Relaxed structures from a DFT study of interstitial Li at the coherent twin boundary on (111) in ZnTe (F-43m)

They can include metastable forms and reference structures, such as a clean host or a free molecule. Learned potentials proposed many of the starting structures, and made any amorphous part.

A guest at one site (LiTe120Zn120, charge +1), relaxed in r2SCAN:
241
Lattice="12.9704 -7.4884 0 0 14.9769 0 0 0 35.3345" pbc="T T T"
Te 6.487 -3.736 2.629
Te 10.804 -3.736 2.619
Te 0.002 0.003 2.629
Te 4.323 0.006 2.619
Te 8.645 0.003 2.629
Te 2.165 3.75 2.629
Te 6.482 3.75 2.629
Te 10.814 3.753 2.619
Te 0 7.494 2.627
Te 4.323 7.488 2.619
Te 8.647 7.494 2.627
Te 2.16 11.241 2.629
Zn 8.648 -4.988 3.5
Zn 12.967 -4.984 3.474
Zn 2.169 -1.239 3.491
Zn 6.479 -1.239 3.491
Zn 10.811 -1.243 3.5
Zn 4.324 2.494 3.491
Zn 8.651 2.504 3.474
Zn 12.969 2.5 3.5
Zn 2.161 6.248 3.5
Zn 6.486 6.248 3.5
Zn 10.807 6.246 3.5
Zn 4.324 9.986 3.474
Te 12.923 -4.959 6.135
Te 8.694 2.529 6.135
Te 4.324 9.936 6.135
Te 8.637 -4.981 6.155
Te 2.173 -1.236 6.172
Te 6.474 -1.236 6.172
Te 10.799 -1.237 6.155
Te 4.323 2.489 6.172
Te 2.162 6.235 6.155
Te 6.485 6.235 6.155
Te 10.819 6.251 6.155
Te 0.01 9.996 6.156
Zn 2.067 1.308 7.01
Zn 6.58 1.308 7.01
Zn 4.324 12.377 7.01
Zn 8.654 -2.494 7.065
Zn 12.962 -2.47 7.051
Zn 10.831 1.251 7.051
Zn 4.324 5.006 7.065
Zn 8.655 5.019 7.051
Zn 12.964 4.994 7.065
Zn 2.148 8.725 7.051
Zn 6.499 8.725 7.051
Zn 10.787 8.739 7.051
Li 4.324 0.006 8.178
Te 8.654 -2.495 9.714
Te 10.815 1.248 9.705
Te 2.152 1.259 9.707
Te 6.494 1.259 9.707
Te 0.002 5.006 9.705
Te 4.323 5.006 9.714
Te 8.645 5.006 9.705
Te 12.963 4.994 9.714
Te 2.153 8.74 9.705
Te 6.493 8.74 9.705
Te 10.802 8.736 9.705
Te 4.323 12.476 9.707
Zn 8.648 -4.989 10.615
Zn 12.915 -4.955 10.619
Zn 6.51 -1.257 10.625
Zn 10.811 -1.242 10.615
Zn 4.323 2.531 10.625
Zn 8.702 2.534 10.619
Zn 12.969 2.499 10.615
Zn 2.16 6.248 10.615
Zn 6.486 6.248 10.615
Zn 10.806 6.246 10.615
Zn 4.323 9.926 10.619
Zn 2.136 13.72 10.625
Te 8.65 -4.988 13.248
Te 2.163 -1.242 13.25
Te 6.484 -1.242 13.25
Te 10.812 -1.244 13.248
Te 0.004 2.499 13.245
Te 4.323 2.501 13.25
Te 8.642 2.499 13.245
Te 12.968 2.5 13.248
Te 2.162 6.249 13.248
Te 6.485 6.249 13.248
Te 10.806 6.245 13.248
Te 4.323 9.995 13.245
Zn 12.965 -7.486 14.137
Zn 6.491 -3.742 14.137
Zn 10.81 -3.739 14.138
Zn 4.323 0.006 14.141
Zn 8.652 0.002 14.137
Zn 10.807 3.749 14.138
Zn 2.162 3.756 14.137
Zn 6.485 3.756 14.137
Zn 0 7.494 14.141
Zn 4.323 7.495 14.138
Zn 8.647 7.494 14.141
Zn 2.156 11.235 14.137
Te 6.485 -3.738 16.773
Te 10.81 -3.74 16.774
Te 0 0.006 16.773
Te 4.323 0.006 16.776
Te 8.647 0.006 16.773
Te 2.162 3.75 16.774
Te 6.485 3.75 16.774
Te 10.807 3.749 16.774
Te 0 7.494 16.777
Te 4.323 7.496 16.774
Te 8.647 7.494 16.777
Te 2.162 11.239 16.773
Zn 10.809 -6.235 17.663
Zn 4.323 -2.491 17.662
Zn 8.648 -2.491 17.661
Zn 2.161 1.254 17.662
Zn 6.486 1.254 17.662
Zn 10.808 1.253 17.663
Zn 0 4.998 17.663
Zn 4.323 4.999 17.661
Zn 8.646 4.998 17.663
Zn 12.969 4.997 17.661
Zn 2.161 8.743 17.663
Zn 6.485 8.743 17.663
Te 10.809 -6.235 20.303
Te 4.323 -2.49 20.302
Te 8.647 -2.491 20.301
Te 2.162 1.254 20.302
Te 6.485 1.254 20.302
Te 10.808 1.254 20.303
Te 0 4.998 20.303
Te 4.323 4.998 20.301
Te 8.647 4.998 20.303
Te 2.162 8.743 20.303
Te 6.485 8.743 20.303
Te 0 12.486 20.301
Zn 8.647 -4.987 21.186
Zn 2.161 -1.243 21.185
Zn 6.486 -1.243 21.185
Zn 10.809 -1.243 21.186
Zn 0 2.502 21.187
Zn 4.323 2.502 21.185
Zn 8.647 2.502 21.187
Zn 2.162 6.246 21.186
Zn 6.485 6.246 21.186
Zn 10.808 6.246 21.186
Zn 0 9.99 21.186
Zn 4.323 9.99 21.187
Te 8.647 -4.987 23.829
Te 2.161 -1.243 23.828
Te 6.485 -1.243 23.828
Te 10.809 -1.243 23.829
Te 0 2.502 23.829
Te 4.323 2.502 23.828
Te 8.647 2.502 23.829
Te 2.162 6.246 23.829
Te 6.485 6.246 23.829
Te 10.809 6.246 23.829
Te 0 9.99 23.829
Te 4.323 9.99 23.829
Zn 6.485 -3.739 24.715
Zn 10.809 -3.739 24.715
Zn 0 0.005 24.715
Zn 4.323 0.006 24.714
Zn 8.647 0.005 24.715
Zn 2.162 3.75 24.715
Zn 6.485 3.75 24.715
Zn 10.808 3.75 24.715
Zn 0 7.494 24.715
Zn 4.323 7.494 24.715
Zn 8.647 7.494 24.715
Zn 2.161 11.238 24.715
Te 6.485 -3.739 27.372
Te 10.809 -3.739 27.372
Te 0 0.006 27.372
Te 4.324 0.006 27.37
Te 8.647 0.006 27.372
Te 10.809 3.75 27.372
Te 2.162 3.75 27.372
Te 6.485 3.75 27.372
Te 0 7.494 27.371
Te 4.324 7.494 27.372
Te 8.647 7.494 27.371
Te 2.162 11.238 27.372
Zn 8.647 -4.987 28.254
Zn 2.162 -1.242 28.252
Zn 6.485 -1.242 28.252
Zn 10.809 -1.242 28.254
Zn 0 2.502 28.253
Zn 4.324 2.502 28.252
Zn 8.647 2.502 28.253
Zn 2.162 6.246 28.254
Zn 6.486 6.246 28.254
Zn 10.808 6.246 28.254
Zn 0 9.99 28.254
Zn 4.324 9.99 28.253
Te 8.648 -4.987 30.902
Te 2.162 -1.242 30.901
Te 6.485 -1.242 30.901
Te 10.809 -1.243 30.902
Te 0 2.502 30.902
Te 4.323 2.501 30.901
Te 8.647 2.502 30.902
Te 2.162 6.247 30.902
Te 6.485 6.247 30.902
Te 10.808 6.246 30.902
Te -0.001 9.99 30.902
Te 4.323 9.99 30.902
Zn 10.809 -6.236 31.777
Zn 4.324 -2.491 31.774
Zn 8.647 -2.49 31.773
Zn 2.161 1.254 31.774
Zn 6.486 1.254 31.774
Zn 10.808 1.253 31.777
Zn 0.001 4.998 31.777
Zn 4.324 4.998 31.773
Zn 8.646 4.998 31.777
Zn 2.161 8.743 31.777
Zn 6.486 8.743 31.777
Zn 0 12.487 31.773
Te 10.81 -6.236 34.432
Te 4.323 -2.492 34.43
Te 8.646 -2.49 34.428
Te 2.161 1.254 34.43
Te 6.486 1.254 34.43
Te 10.808 1.252 34.432
Te 0.002 4.998 34.432
Te 4.323 4.997 34.428
Te 8.645 4.998 34.432
Te 2.161 8.744 34.432
Te 6.486 8.744 34.432
Te 0.001 12.487 34.428
Zn 6.486 -3.736 35.303
Zn 10.808 -3.738 35.298
Zn 0.002 0.004 35.303
Zn 4.324 0.006 35.291
Zn 8.646 0.004 35.303
Zn 2.164 3.75 35.303
Zn 6.483 3.75 35.303
Zn 10.81 3.75 35.298
Zn 0 7.494 35.304
Zn 4.324 7.493 35.298
Zn 8.647 7.494 35.304
Zn 2.161 11.241 35.303

A guest at one site (LiTe120Zn120, charge +1), relaxed in r2SCAN:
241
Lattice="12.9704 -7.4884 0 0 14.9769 0 0 0 35.3345" pbc="T T T"
Li 2.162 1.249 1.745
Te 10.8 -3.738 2.628
Te 4.367 -0.025 2.649
Te 8.66 0.006 2.625
Te 12.96 0.008 2.625
Te 6.495 3.75 2.628
Te 10.808 3.731 2.625
Te 2.162 3.794 2.649
Te 4.334 7.497 2.625
Te 8.635 7.494 2.625
Te 12.928 7.464 2.649
Te 2.162 11.223 2.627
Te 6.487 11.22 2.625
Zn 8.649 -4.994 3.534
Zn 10.812 -1.247 3.534
Zn 8.646 2.494 3.534
Zn 6.483 6.241 3.534
Zn -0.001 9.987 3.534
Zn 4.325 9.987 3.534
Zn 12.933 -4.97 3.554
Zn 6.585 -1.305 3.565
Zn 4.362 2.518 3.554
Zn 10.71 6.184 3.565
Zn 2.162 6.355 3.565
Zn 2.162 13.685 3.555
Te 8.645 -4.991 6.169
Te 2.162 -1.249 6.178
Te 6.486 -1.248 6.183
Te 10.807 -1.246 6.169
Te 0 2.497 6.178
Te 4.324 2.497 6.178
Te 8.65 2.498 6.169
Te 2.162 6.241 6.183
Te 6.488 6.242 6.169
Te 10.809 6.241 6.183
Te 0 9.982 6.169
Te 4.324 9.982 6.169
Zn 10.801 -6.235 7.07
Zn 8.653 -2.499 7.073
Zn 12.962 -2.492 7.07
Zn 2.162 1.248 7.072
Zn 10.809 1.248 7.069
Zn 6.494 1.254 7.07
Zn 4.333 4.997 7.07
Zn 8.642 4.99 7.073
Zn 2.162 8.742 7.073
Zn 6.486 8.737 7.069
Zn 0.001 12.471 7.07
Zn 4.323 12.471 7.07
Te 10.808 -6.24 9.714
Te 4.324 -2.496 9.714
Te 8.648 -2.497 9.717
Te 2.162 1.248 9.715
Te 6.486 1.248 9.714
Te 10.809 1.248 9.714
Te 0 4.993 9.714
Te 4.324 4.993 9.714
Te 8.646 4.992 9.716
Te 2.162 8.738 9.716
Te 6.485 8.737 9.714
Te 0 12.481 9.714
Zn 8.646 -4.993 10.607
Zn 2.162 -1.249 10.606
Zn 6.486 -1.248 10.606
Zn 10.809 -1.247 10.607
Zn -0.001 2.497 10.606
Zn 4.324 2.497 10.606
Zn 8.648 2.496 10.607
Zn 2.162 6.241 10.606
Zn 6.485 6.242 10.607
Zn 10.808 6.24 10.606
Zn -0.001 9.985 10.607
Zn 4.324 9.985 10.607
Te 8.647 -4.992 13.244
Te 2.162 -1.248 13.243
Te 6.485 -1.248 13.243
Te 10.809 -1.248 13.244
Te 0 2.497 13.243
Te 4.324 2.497 13.243
Te 8.647 2.496 13.244
Te 2.162 6.241 13.243
Te 6.485 6.241 13.244
Te 10.809 6.241 13.243
Te 0 9.985 13.244
Te 4.324 9.985 13.244
Zn 6.485 -3.744 14.127
Zn 10.809 -3.744 14.127
Zn 0 0 14.127
Zn 4.324 0 14.127
Zn 8.647 0 14.127
Zn 2.162 3.745 14.127
Zn 6.485 3.745 14.127
Zn 10.809 3.745 14.127
Zn 0 7.489 14.127
Zn 4.323 7.489 14.127
Zn 8.647 7.489 14.127
Zn 2.162 11.233 14.127
Te 6.485 -3.743 16.769
Te 10.809 -3.744 16.769
Te 0 0.001 16.769
Te 4.324 0.001 16.769
Te 8.647 0.001 16.769
Te 2.162 3.745 16.769
Te 6.485 3.745 16.769
Te 10.809 3.745 16.769
Te 0 7.489 16.769
Te 4.323 7.489 16.769
Te 8.647 7.489 16.769
Te 2.162 11.233 16.769
Zn 10.809 -6.24 17.65
Zn 4.324 -2.495 17.65
Zn 2.162 1.249 17.65
Zn 10.809 1.249 17.649
Zn 0 4.993 17.65
Zn 4.323 4.993 17.65
Zn 8.647 4.993 17.65
Zn 2.162 8.737 17.65
Zn 6.485 8.737 17.649
Zn 0 12.481 17.65
Zn 8.647 -2.496 17.65
Zn 6.485 1.249 17.65
Te 10.809 -6.24 20.296
Te 4.324 -2.495 20.296
Te 8.647 -2.495 20.296
Te 2.162 1.249 20.296
Te 6.485 1.249 20.296
Te 10.809 1.249 20.295
Te 0 4.993 20.296
Te 4.324 4.993 20.296
Te 8.647 4.993 20.296
Te 2.162 8.737 20.296
Te 6.485 8.737 20.295
Te 0 12.482 20.296
Zn 8.647 -4.992 21.172
Zn 2.162 -1.247 21.173
Zn 6.485 -1.247 21.173
Zn 10.809 -1.247 21.172
Zn 0 2.497 21.173
Zn 4.324 2.497 21.173
Zn 8.647 2.497 21.172
Zn 2.162 6.241 21.173
Zn 6.485 6.241 21.172
Zn 10.809 6.241 21.173
Zn 0 9.985 21.172
Zn 4.324 9.985 21.172
Te 8.647 -4.992 23.821
Te 2.162 -1.247 23.822
Te 6.485 -1.247 23.822
Te 10.809 -1.247 23.821
Te 0 2.497 23.822
Te 4.324 2.497 23.822
Te 8.647 2.497 23.821
Te 2.162 6.241 23.822
Te 6.485 6.242 23.821
Te 10.809 6.241 23.822
Te 0 9.985 23.821
Te 4.324 9.985 23.821
Zn 6.485 -3.744 24.701
Zn 10.808 -3.743 24.7
Zn 0 0.001 24.701
Zn 4.324 0.001 24.701
Zn 8.647 0.001 24.702
Zn 2.162 3.745 24.701
Zn 6.486 3.745 24.7
Zn 10.809 3.745 24.701
Zn 0 7.489 24.701
Zn 4.324 7.489 24.701
Zn 8.647 7.489 24.701
Zn 2.162 11.232 24.7
Te 6.486 -3.744 27.365
Te 10.806 -3.742 27.363
Te 0 0.001 27.365
Te 4.325 0.001 27.365
Te 8.648 0.001 27.365
Te 2.162 3.746 27.365
Te 6.488 3.747 27.363
Te 10.809 3.745 27.365
Te 0 7.49 27.365
Te 4.324 7.49 27.365
Te 8.647 7.49 27.365
Te 2.162 11.231 27.363
Zn 8.647 -4.992 28.242
Zn 12.968 -4.989 28.232
Zn 6.487 -1.248 28.24
Zn 10.81 -1.246 28.242
Zn 4.327 2.499 28.232
Zn 8.648 2.496 28.242
Zn 2.162 6.243 28.24
Zn 6.485 6.242 28.242
Zn 10.808 6.241 28.24
Zn 0 9.986 28.242
Zn 4.325 9.985 28.242
Zn 2.162 13.726 28.232
Te 8.646 -4.992 30.896
Te 12.957 -4.983 30.891
Te 6.489 -1.249 30.895
Te 10.809 -1.246 30.896
Te 4.338 2.505 30.891
Te 8.649 2.497 30.896
Te 2.162 6.246 30.895
Te 6.486 6.242 30.896
Te 10.805 6.239 30.895
Te -0.001 9.984 30.896
Te 4.325 9.985 30.896
Te 2.162 13.713 30.891
Zn 2.162 1.249 31.649
Zn 4.334 -2.499 31.768
Zn 8.651 -2.498 31.771
Zn 6.494 1.242 31.768
Zn 10.809 1.249 31.772
Zn 0.003 5.004 31.768
Zn 4.322 5.004 31.768
Zn 8.644 4.991 31.771
Zn 12.961 4.989 31.768
Zn 2.162 8.742 31.771
Zn 6.485 8.737 31.772
Zn 10.801 8.731 31.768
Te 10.799 -6.235 34.426
Te 8.649 -2.496 34.426
Te 12.962 -2.489 34.426
Te 2.162 1.249 34.379
Te 10.809 1.249 34.428
Te 6.496 1.253 34.426
Te 4.333 4.999 34.426
Te 8.646 4.992 34.426
Te 2.162 8.739 34.426
Te 6.486 8.737 34.427
Te -0.001 12.47 34.426
Te 4.325 12.47 34.426
Zn 6.494 -3.746 35.308
Zn 10.805 -3.741 35.313
Zn 4.364 -0.022 35.284
Zn 8.654 -0.005 35.308
Zn 6.49 3.747 35.313
Zn 10.8 3.742 35.308
Zn 2.162 3.79 35.284
Zn 0.002 7.498 35.308
Zn 4.322 7.498 35.308
Zn 8.641 7.483 35.308
Zn 12.931 7.466 35.284
Zn 2.162 11.229 35.313

A guest at one site (LiTe120Zn120, charge +1), relaxed in r2SCAN:
241
Lattice="12.9704 -7.4884 0 0 14.9769 0 0 0 35.3345" pbc="T T T"
Te 6.485 -3.744 2.623
Te 10.806 -3.742 2.621
Te -0.001 0 2.623
Te 4.324 0 2.623
Te 8.647 0.001 2.623
Te 2.162 3.746 2.623
Te 6.488 3.746 2.621
Te 10.809 3.744 2.623
Te 0 7.489 2.623
Te 4.324 7.489 2.623
Te 8.647 7.489 2.623
Te 2.162 11.23 2.621
Zn 8.647 -4.993 3.496
Zn 12.967 -4.99 3.485
Zn 6.487 -1.249 3.494
Zn 10.809 -1.247 3.496
Zn 4.327 2.499 3.485
Zn 8.648 2.496 3.496
Zn 2.162 6.243 3.493
Zn 6.485 6.242 3.496
Zn 10.807 6.24 3.494
Zn -0.001 9.985 3.496
Zn 4.325 9.985 3.496
Zn 2.162 13.725 3.486
Te 12.956 -4.984 6.147
Te 6.488 -1.249 6.15
Te 4.338 2.505 6.147
Te 2.162 6.244 6.15
Te 10.806 6.239 6.15
Te 2.162 13.713 6.147
Te 8.646 -4.992 6.152
Te 10.808 -1.246 6.151
Te 8.648 2.497 6.151
Te 6.486 6.242 6.152
Te 0 9.984 6.152
Te 4.324 9.984 6.152
Zn 2.162 1.249 6.908
Zn 4.334 -2.5 7.029
Zn 8.649 -2.497 7.032
Zn 6.494 1.242 7.029
Zn 10.809 1.249 7.033
Zn 0.002 5.003 7.029
Zn 4.322 5.003 7.029
Zn 8.645 4.991 7.032
Zn 12.961 4.989 7.029
Zn 2.162 8.74 7.032
Zn 6.486 8.737 7.033
Zn 10.8 8.731 7.029
Te 4.333 -2.502 9.697
Te 8.646 -2.495 9.698
Te 2.161 1.248 9.651
Te 6.496 1.243 9.697
Te 10.809 1.249 9.698
Te 0 5.004 9.696
Te 4.324 5.004 9.697
Te 8.648 4.993 9.697
Te 12.961 4.987 9.697
Te 2.162 8.736 9.698
Te 6.485 8.737 9.699
Te 10.798 8.732 9.697
Zn 8.64 -4.986 10.583
Zn 12.93 -4.969 10.559
Zn 6.489 -1.25 10.588
Zn 10.8 -1.245 10.583
Zn 4.363 2.519 10.558
Zn 8.653 2.502 10.583
Zn 2.161 6.246 10.588
Zn 6.493 6.243 10.583
Zn 10.804 6.238 10.589
Zn 0.002 9.976 10.583
Zn 4.322 9.976 10.583
Zn 2.162 13.683 10.559
Li 2.162 1.249 12.35
Te 6.495 -1.253 13.235
Te 10.807 -1.234 13.233
Te 8.659 2.491 13.232
Te 12.96 2.489 13.233
Te 10.799 6.235 13.236
Te 2.162 6.252 13.235
Te 6.487 6.254 13.232
Te 4.334 9.977 13.233
Te 8.635 9.98 13.233
Te 12.927 -4.967 13.256
Te 4.367 2.521 13.256
Te 2.162 13.679 13.256
Zn 6.483 -3.744 14.142
Zn 8.646 0.003 14.141
Zn 12.969 -0.002 14.142
Zn 10.811 3.744 14.141
Zn 4.325 7.487 14.141
Zn 8.648 7.491 14.142
Zn 10.71 -3.687 14.172
Zn 4.361 -0.022 14.161
Zn 2.162 3.789 14.161
Zn 6.584 3.801 14.172
Zn 12.932 7.467 14.161
Zn 2.162 11.119 14.173
Te 6.488 -3.745 16.777
Te 10.809 -3.744 16.791
Te -0.001 0 16.785
Te 4.324 0 16.785
Te 8.65 -0.001 16.777
Te 2.162 3.745 16.785
Te 6.485 3.744 16.791
Te 10.806 3.743 16.777
Te 0 7.492 16.777
Te 4.323 7.492 16.777
Te 8.644 7.487 16.777
Te 2.162 11.233 16.791
Zn 4.332 -2.5 17.673
Zn 8.642 -2.493 17.676
Zn 2.162 1.248 17.674
Zn 6.494 1.243 17.672
Zn 10.809 1.248 17.671
Zn 0.001 5.002 17.672
Zn 4.323 5.002 17.672
Zn 8.652 4.995 17.676
Zn 12.961 4.988 17.673
Zn 2.162 8.731 17.676
Zn 6.485 8.737 17.671
Zn 10.8 8.731 17.673
Te 10.808 -6.24 20.308
Te 4.324 -2.496 20.308
Te 8.647 -2.496 20.31
Te 2.162 1.248 20.308
Te 6.486 1.248 20.307
Te 10.809 1.248 20.307
Te 0 4.993 20.308
Te 4.324 4.993 20.307
Te 8.647 4.993 20.31
Te 2.162 8.736 20.31
Te 6.485 8.737 20.307
Te -0.001 12.481 20.308
Zn 8.646 -4.992 21.196
Zn 2.162 -1.249 21.195
Zn 6.485 -1.248 21.197
Zn 10.809 -1.247 21.196
Zn -0.001 2.497 21.195
Zn 4.324 2.497 21.194
Zn 8.648 2.496 21.195
Zn 2.162 6.24 21.196
Zn 6.485 6.242 21.195
Zn 10.809 6.241 21.197
Zn -0.001 9.984 21.196
Zn 4.324 9.984 21.196
Te 8.647 -4.992 23.834
Te 2.162 -1.248 23.833
Te 6.485 -1.248 23.834
Te 10.809 -1.248 23.834
Te 0 2.496 23.833
Te 4.323 2.496 23.832
Te 8.647 2.496 23.833
Te 2.162 6.24 23.834
Te 6.485 6.241 23.833
Te 10.809 6.241 23.834
Te 0 9.985 23.834
Te 4.324 9.985 23.834
Zn 6.485 -3.744 24.723
Zn 10.809 -3.744 24.723
Zn 0 0 24.723
Zn 4.323 0 24.723
Zn 8.647 0 24.723
Zn 2.162 3.744 24.723
Zn 6.485 3.744 24.723
Zn 10.808 3.744 24.723
Zn 0 7.489 24.723
Zn 4.323 7.489 24.723
Zn 8.646 7.489 24.723
Zn 2.162 11.233 24.723
Te 6.485 -3.744 27.375
Te 10.809 -3.744 27.374
Te 0 0 27.374
Te 4.323 0 27.374
Te 8.647 0 27.374
Te 2.162 3.744 27.374
Te 6.485 3.744 27.374
Te 10.809 3.745 27.374
Te 0 7.489 27.374
Te 4.324 7.489 27.374
Te 8.647 7.489 27.375
Te 2.162 11.233 27.374
Zn 8.647 -4.992 28.259
Zn 2.162 -1.248 28.26
Zn 6.485 -1.248 28.259
Zn 10.809 -1.248 28.259
Zn 0 2.496 28.26
Zn 4.324 2.496 28.26
Zn 8.647 2.496 28.259
Zn 2.162 6.241 28.259
Zn 6.485 6.241 28.259
Zn 10.809 6.241 28.259
Zn 0 9.985 28.259
Zn 4.324 9.985 28.259
Te 8.647 -4.992 30.903
Te 2.162 -1.248 30.904
Te 6.485 -1.248 30.903
Te 10.809 -1.248 30.903
Te 0 2.496 30.904
Te 4.324 2.496 30.903
Te 8.647 2.496 30.903
Te 2.162 6.241 30.903
Te 6.485 6.241 30.903
Te 10.809 6.241 30.903
Te 0 9.985 30.903
Te 4.324 9.985 30.903
Zn 10.809 -6.24 31.78
Zn 4.324 -2.496 31.78
Zn 8.647 -2.496 31.78
Zn 2.162 1.248 31.78
Zn 6.485 1.248 31.78
Zn 10.809 1.248 31.78
Zn 0 4.993 31.78
Zn 4.324 4.993 31.78
Zn 8.647 4.993 31.78
Zn 2.162 8.737 31.78
Zn 6.485 8.737 31.78
Zn 0 12.481 31.78
Te 10.809 -6.24 34.43
Te 4.324 -2.496 34.43
Te 8.647 -2.496 34.429
Te 2.162 1.248 34.43
Te 6.485 1.248 34.43
Te 10.809 1.248 34.43
Te 0 4.993 34.43
Te 4.324 4.993 34.43
Te 8.647 4.993 34.429
Te 2.162 8.736 34.429
Te 6.485 8.737 34.43
Te 0 12.481 34.43
Zn 6.486 -3.744 35.304
Zn 10.808 -3.744 35.302
Zn 0 0 35.303
Zn 4.324 0 35.303
Zn 8.647 0 35.304
Zn 2.162 3.745 35.303
Zn 6.486 3.745 35.302
Zn 10.809 3.744 35.304
Zn 0 7.489 35.304
Zn 4.324 7.489 35.304
Zn 8.647 7.489 35.304
Zn 2.162 11.232 35.303
